Relaxed surfaces of PZr3S4 (R-3m)

Miller indices refer to the conventional cell with roughly a = 3.7 Å, c = 45.8 Å. A slab's termination, or an adsorbate's site, needn't be the most stable one. Unless it was free, the lattice is the bulk crystal's, which may come from another functional.

A (0001) slab (1 P, 4 S and 3 Zr atoms), relaxed in RPBE with the first 2 atoms held:
8
Lattice="3.6918 0 0 -1.8459 3.1972 0 0 0 27.1085" pbc="T T F"
Zr 0 0 12.083
S 1.846 1.066 13.534
S 0 0 7.458
Zr 1.846 1.066 8.92
P 0 2.131 10.501
S 0 2.131 18.359
Zr 0 0 19.821
S 1.846 1.066 21.282

A (0001) slab with H added as an adsorbate (1 H, 3 P, 12 S and 9 Zr atoms), relaxed in RPBE with the first 15 atoms held:
25
Lattice="0 6.3943 0 -5.5377 3.1972 0 0 0 27.1085" pbc="T T F"
S -1.846 1.066 4.576
S -3.692 4.263 4.576
S 0 4.263 4.576
Zr 0 0 6.038
Zr -1.846 3.197 6.038
Zr -3.692 6.394 6.038
S -3.692 2.131 7.5
S 0 2.131 7.5
S -1.846 5.329 7.5
S -1.846 1.066 12.324
S -3.692 4.263 12.324
S 0 4.263 12.324
Zr 0 0 13.776
Zr -1.846 3.197 13.776
Zr -3.692 6.394 13.776
P -3.72 2.148 15.345
P 0 2.099 15.345
P -1.818 5.345 15.345
Zr -1.931 1.115 16.873
Zr 0 4.166 16.873
Zr -3.608 4.312 16.873
S 0 0 18.371
S -1.846 3.198 18.396
S -3.692 6.395 18.396
H -5.537 3.197 19.73

A (0001) slab with H added as an adsorbate (1 H, 3 P, 12 S and 9 Zr atoms), relaxed in RPBE with the first 15 atoms held:
25
Lattice="0 6.3943 0 -5.5377 3.1972 0 0 0 27.1085" pbc="T T F"
S 0 0 6.208
S -1.846 3.197 6.208
S -3.692 6.394 6.208
Zr -1.846 1.066 7.67
Zr -3.692 4.263 7.67
Zr 0 4.263 7.67
P -3.692 2.131 9.251
P 0 2.131 9.251
P -1.846 5.329 9.251
Zr 0 0 10.833
Zr -1.846 3.197 10.833
Zr -3.692 6.394 10.833
S -1.846 1.066 12.284
S -3.692 4.263 12.284
S 0 4.263 12.284
S -3.741 2.163 17.115
S -5.535 5.27 17.115
S -1.947 5.27 17.111
Zr -1.777 3.104 18.55
Zr -0.167 6.298 18.548
Zr -3.738 6.501 18.55
S -3.741 4.234 20.036
S -0.048 4.234 20.083
S -1.894 7.433 20.083
H -3.742 4.234 21.392

A (0001) slab with H added as an adsorbate (1 H, 3 P, 12 S and 9 Zr atoms), relaxed in RPBE with the first 15 atoms held:
25
Lattice="0 6.3943 0 -5.5377 3.1972 0 0 0 27.1085" pbc="T T F"
S -1.846 1.066 4.576
S -3.692 4.263 4.576
S 0 4.263 4.576
Zr 0 0 6.038
Zr -1.846 3.197 6.038
Zr -3.692 6.394 6.038
S -3.692 2.131 7.5
S 0 2.131 7.5
S -1.846 5.329 7.5
S -1.846 1.066 12.324
S -3.692 4.263 12.324
S 0 4.263 12.324
Zr 0 0 13.776
Zr -1.846 3.197 13.776
Zr -3.692 6.394 13.776
P -3.692 2.131 15.231
P 0 2.131 15.416
P -1.846 5.329 15.416
Zr -1.985 1.146 17.034
Zr -3.692 4.103 17.034
Zr -5.399 7.54 17.034
H -3.692 2.131 17.521
S -0.132 0.076 18.467
S -1.714 3.273 18.467
S -3.692 6.242 18.467

A (0001) slab with O added as an adsorbate (1 O, 3 P, 12 S and 9 Zr atoms), relaxed in RPBE with the first 15 atoms held:
25
Lattice="0 6.3943 0 -5.5377 3.1972 0 0 0 27.1085" pbc="T T F"
S -1.846 1.066 4.576
S -3.692 4.263 4.576
S 0 4.263 4.576
Zr 0 0 6.038
Zr -1.846 3.197 6.038
Zr -3.692 6.394 6.038
S -3.692 2.131 7.5
S 0 2.131 7.5
S -1.846 5.329 7.5
S -1.846 1.066 12.324
S -3.692 4.263 12.324
S 0 4.263 12.324
Zr 0 0 13.776
Zr -1.846 3.197 13.776
Zr -3.692 6.394 13.776
P -3.692 2.131 15.206
P 0 2.131 15.46
P -1.846 5.329 15.46
Zr -2.004 1.157 17.178
Zr -3.692 4.08 17.178
Zr -5.379 7.552 17.178
O -3.692 2.131 17.862
S -0.305 0.176 18.58
S -1.541 3.373 18.58
S -3.692 6.042 18.58

A (0001) slab (3 P, 12 S and 9 Zr atoms), relaxed in RPBE with the first 15 atoms held:
24
Lattice="0 6.3943 0 -5.5377 3.1972 0 0 0 27.1085" pbc="T T F"
S -1.846 1.066 4.576
S -3.692 4.263 4.576
S 0 4.263 4.576
Zr 0 0 6.038
Zr -1.846 3.197 6.038
Zr -3.692 6.394 6.038
S -3.692 2.131 7.5
S 0 2.131 7.5
S -1.846 5.329 7.5
S -1.846 1.066 12.324
S -3.692 4.263 12.324
S 0 4.263 12.324
Zr 0 0 13.776
Zr -1.846 3.197 13.776
Zr -3.692 6.394 13.776
P -3.692 2.131 15.358
P 0 2.131 15.357
P -1.846 5.329 15.357
Zr -1.846 1.066 16.937
Zr -3.692 4.263 16.937
Zr 0 4.263 16.937
S 0 0 18.399
S -1.846 3.197 18.399
S -3.692 6.394 18.399
